Relaxed point defects in PbSn3Te4 (Pm-3m)

Each is one defect in a periodic cell, named by the atoms that it adds and removes. Nearby atoms may have rearranged, and its site needn't be the most stable one. Unless it was free, the lattice is the bulk crystal's, which may come from another functional.

One Te vacancy (Pb6Sn18Te23, charge +2), relaxed in r2SCAN+rVV10:
47
Lattice="-6.3748 -6.3748 6.3748 -6.3748 6.3748 6.3748 -6.3748 0 -12.7497" pbc="T T T"
Te -6.579 0.075 -9.579
Te -9.406 -3.088 -9.342
Te -12.51 -3.152 -6.495
Te -9.748 0.149 -6.465
Te -12.472 3.214 -6.527
Sn -9.438 3.063 -6.39
Sn -9.526 -3.423 -6.321
Pb -6.576 -0.069 -6.309
Te -15.673 -3.084 -3.381
Te -9.421 3.299 -3.284
Sn -12.71 -3.363 -3.19
Te -12.805 0.2 -3.158
Te -6.438 0.18 -3.192
Sn -3.357 -0.052 -3.076
Sn -9.759 0.048 -3.01
Sn -12.643 3.131 -3.041
Sn -9.449 -3.305 -0.172
Te -12.54 -3.12 -0.202
Te -16.123 0.053 -0.178
Te -6.064 3.234 -0.168
Te -9.753 -6.25 -0.063
Te -3.363 0.102 -0.052
Te -12.443 3.262 -0.063
Te -6.066 -3.139 -0.007
Pb -12.965 -0.069 0.048
Pb -0.193 -0.124 0.023
Te -9.753 0.215 -0.015
Pb -6.557 -0.045 0.074
Sn -9.444 3.141 0.11
Te -9.377 -3.05 2.769
Sn -6.258 -3.374 3.236
Sn -12.575 -3.284 3.206
Te -12.828 0.146 3.185
Te -6.539 0.157 3.207
Te -9.566 3.295 3.172
Sn -9.68 -0.09 3.257
Sn -3.334 -0.101 3.3
Sn -16.103 -0.018 3.295
Sn -6.295 3.054 3.299
Sn -12.56 3.03 3.369
Te -9.747 0.109 6.311
Sn -9.405 -3.35 6.363
Pb -12.943 -0.116 6.412
Pb -6.543 -0.082 6.448
Sn -9.467 3.01 6.507
Te -12.842 0.079 9.531
Sn -9.712 -0.09 9.559
